Relaxed crystal structures

CdHfO3 (Pnma), relaxed in r2SCAN:
{"group": "Pnma", "cell": {"a": 5.666, "b": 7.978, "c": 5.504}, "sites": [["Cd", "4c", 0.045, 0.25, 0.4901], ["Hf", "4a", 0, 0, 0], ["O", "4c", 0.4516, 0.25, 0.6097], ["O", "8d", 0.1934, 0.5585, 0.6897]]}

Er2Hf2O7 (Fd-3m), relaxed in r2SCAN:
{"group": "Fd-3m", "origin": 2, "cell": {"a": 10.386}, "sites": [["Er", "16c", 0, 0, 0], ["Hf", "16d", 0.5, 0.5, 0.5], ["O", "8a", 0.125, 0.125, 0.125], ["O", "48f", 0.4095, 0.125, 0.125]]}

K4Hf5O12 (P-3m1), relaxed in r2SCAN:
{"group": "P-3m1", "cell": {"a": 5.786, "c": 10.372}, "sites": [["K", "2c", 0, 0, 0.3221], ["K", "2d", "1/3", "2/3", 0.1126], ["Hf", "1a", 0, 0, 0], ["Hf", "2d", "1/3", "2/3", 0.4762], ["Hf", "2d", "1/3", "2/3", 0.7835], ["O", "6i", 0.1651, 0.8349, 0.8787], ["O", "6i", 0.4904, 0.5096, 0.6227]]}

HfSiO4 (I41/amd), relaxed in PBE0:
{"group": "I4_1/amd", "origin": 2, "cell": {"a": 6.59, "c": 5.96}, "sites": [["Hf", "4a", 0, 0.75, 0.125], ["Si", "4b", 0, 0.25, 0.375], ["O", "16h", 0, 0.066, 0.1945]]}

Y2HfO5 (Cmcm), relaxed in r2SCAN:
{"group": "Cmcm", "cell": {"a": 4.091, "b": 11.187, "c": 10.835}, "sites": [["Y", "8f", 0, 0.1395, 0.0662], ["Hf", "4c", 0, 0.8232, 0.25], ["O", "4c", 0, 0.2654, 0.25], ["O", "8f", 0, 0.0486, 0.6191], ["O", "8f", 0, 0.2909, 0.5875]]}

Nd2Hf2O7 (Fd-3m), relaxed in r2SCAN:
{"group": "Fd-3m", "origin": 2, "cell": {"a": 10.671}, "sites": [["Nd", "16c", 0, 0, 0], ["Hf", "16d", 0.5, 0.5, 0.5], ["O", "8a", 0.125, 0.125, 0.125], ["O", "48f", 0.4173, 0.125, 0.125]]}

SrHfO3 (I4/mcm), relaxed in r2SCAN:
{"group": "I4/mcm", "cell": {"a": 5.742, "c": 8.295}, "sites": [["Sr", "4b", 0, 0.5, 0.25], ["Hf", "4c", 0, 0, 0], ["O", "4a", 0, 0, 0.25], ["O", "8h", 0.1958, 0.6958, 0]]}

HfGeO4 (I41/amd), relaxed in r2SCAN:
{"group": "I4_1/amd", "origin": 2, "cell": {"a": 6.671, "c": 6.258}, "sites": [["Hf", "4a", 0, 0.75, 0.125], ["Ge", "4b", 0, 0.25, 0.375], ["O", "16h", 0, 0.0624, 0.1814]]}
